Relaxed structures: In0.125Ga0.875Sb/AlAs0.5Sb0.5 on GaSb(001)

Each layer is strained to the substrate's lattice, and an alloy is one quasirandom cell.

A superlattice of the two layers (Al24As14Ga20In4Sb34), relaxed in r2SCAN:
96
Lattice="8.6394 0 0 0 8.6394 0 0 0 35.7668" pbc="T T T"
Ga 4.299 4.245 0.736
Ga 0.022 4.328 0.663
In 8.638 8.634 0.702
Ga 4.32 0.073 0.772
Sb 6.497 4.388 2.203
Sb 2.145 4.302 2.293
Sb 6.407 8.569 2.335
Sb 2.229 0.02 2.38
Ga 2.156 2.18 3.902
In 6.497 2.195 3.905
Ga 6.463 6.445 3.868
Ga 2.178 6.46 3.861
Sb 0.002 6.474 5.407
Sb 4.319 6.46 5.431
Sb 0.092 2.163 5.536
Sb 4.239 2.172 5.513
Ga 0.016 4.348 7.011
Ga 4.306 4.335 6.999
Ga 0.014 8.609 7.008
Ga 4.307 8.619 6.999
Sb 2.177 4.337 8.538
Sb 6.465 4.324 8.52
Sb 6.478 8.635 8.543
Sb 2.164 8.621 8.562
Ga 2.179 2.178 10.072
Ga 6.461 2.176 10.078
Ga 2.179 6.461 10.077
Ga 6.458 6.464 10.082
Sb 0.005 2.247 11.581
Sb 0.015 6.397 11.563
Sb 4.3 6.475 11.637
Sb 4.314 2.161 11.66
Ga 0.02 4.336 13.2
Ga 4.307 4.335 13.199
In 0.039 8.631 13.204
Ga 4.281 8.621 13.189
Sb 6.479 4.405 14.705
Sb 6.383 8.543 14.743
Sb 2.169 4.323 14.788
Sb 2.256 0 14.886
In 6.444 2.153 16.336
Ga 6.46 6.479 16.348
Ga 2.195 2.188 16.382
Ga 2.182 6.454 16.39
Sb 0.068 2.142 17.936
Sb 4.341 6.47 17.942
Sb 8.622 6.491 17.894
Sb 4.252 2.165 18.034
Al 8.552 4.313 19.435
Al 0.008 0.001 19.497
Al 4.419 4.339 19.521
Al 4.311 8.616 19.541
As 6.499 0.008 20.836
Sb 2.136 4.332 20.925
As 6.514 4.306 20.877
As 2.138 8.635 20.871
Al 6.497 2.139 22.21
Al 6.57 6.494 22.161
Al 2.148 2.037 22.315
Al 2.052 6.612 22.303
As 4.358 2.11 23.581
As 8.605 2.121 23.592
As 8.587 6.523 23.625
Sb 4.354 6.509 23.664
Al 8.624 4.31 24.879
Al 8.529 0.018 24.985
Al 4.328 4.17 24.991
Al 4.446 0.131 25.099
Sb 2.129 0.041 26.474
As 6.527 0.054 26.468
Sb 2.119 4.273 26.48
Sb 6.514 4.286 26.492
Al 6.491 6.62 27.851
Al 6.599 2.04 27.97
Al 2.155 6.485 27.971
Al 2.02 2.148 28.091
Sb 4.353 2.114 29.442
As 8.584 2.112 29.477
Sb 4.366 6.533 29.455
Sb 8.597 6.513 29.473
Al 8.507 4.194 30.848
Al 4.47 4.312 30.913
Al 8.62 0.113 30.974
Al 4.328 0.017 31.075
Sb 2.155 4.284 32.249
As 2.119 0.055 32.341
As 6.503 4.28 32.337
As 6.512 0.036 32.374
Al 6.582 6.468 33.62
Al 2.04 6.564 33.632
Al 6.474 2.168 33.738
Al 2.169 2.098 33.785
As 8.631 2.243 35.034
As 0 6.403 35.004
As 4.33 2.143 35.114
Sb 4.302 6.495 35.05
